Computed properties of Al3InSe10 (P1)

Al3InSe10 was modelled from In2Se5 (Cc; itself a constructed crystal) by replacing 75% of the In by Al in an ordered pattern.

VASP relaxed the cell in HSE06+D3, with PBE PAW potentials (Al, Se, In_d), a 450 eV cutoff, Gaussian smearing of 0.02 eV, 25% exact exchange screened at 0.2 1/Å, and energies, forces and stresses corrected to twice the k-points along each axis by r2SCAN's change. A copy was also relaxed with r2SCAN+D3(BJ) (VASP).

Computing times, on virtual CPUs of a shared Intel Xeon server
Method | k-points | One run
HSE06+D3 (VASP) | 3×3×1 | 7.8 min on 4 CPUs
r2SCAN+D3(BJ) (VASP) | 6×6×2 | 5.8 min on 2 CPUs
Hartree-Fock (VASP) | 3×3×1 | 6.4 min on 4 CPUs
One run is the wall time to compute the 14-atom cell from scratch, at fixed geometry with those k-points, plus any analysis of its bands, orbitals and charges, which differs between methods. Semilocal runs correct the energies, forces and stresses of HSE06+D3 (VASP) for a coarse k-mesh, and a single run's time leaves them out.

HSE06+D3 (VASP): In tests on layered crystals, this functional mostly had a layer's own lattice within 1%, but put the layers 2 to 3% too far apart. The HSE06+D3 k-mesh is coarse, which can put its gap about 0.1 eV off.

The crystal is triclinic (P1). Its primitive cell in extended XYZ format, in Å:
14
Lattice="3.9022 0.0141 -0.0388 1.977 7.5708 0.0231 -0.5996 0.066 12.6363" pbc="T T T"
Se 3.732 0.411 3.708
Se 5.296 7.222 9.958
Se 3.319 4.668 5.185
Se 1.054 3.07 11.48
Se 1.87 5.375 6.964
Se 4.136 2.471 0.666
Se 1.836 3.952 3.446
Se 3.455 3.691 9.689
Se 1.805 1.391 6.721
Se 3.957 5.974 0.408
In 3.311 0.143 12.565
Al 1.834 7.581 6.183
Al 3.355 5.857 10.591
Al 1.783 1.783 4.316

At 0 K, the machine-learned potential PET-MAD-S 1.6+D3(BJ) finds no imaginary vibration in a supercell of 28 atoms. Its HSE06+D3 energy of mixing from In2Se5 and Al2Se5 in the Cc structure is +8 meV/atom.

Method | Band gap (eV) | Formation energy (eV/atom) | Volume per atom (Å³)
HSE06+D3 | 2.39 | n/a | 26.63
r2SCAN+D3(BJ) | 1.78 | −0.620 | 25.92

In HSE06+D3 the gap is indirect; the conduction edge is mainly Se p and In s. Hartree-Fock typically makes a semiconductor's gap 5.9 eV too wide. Hartree-Fock in the program VASP disagrees on the band gap, giving 8.39 eV.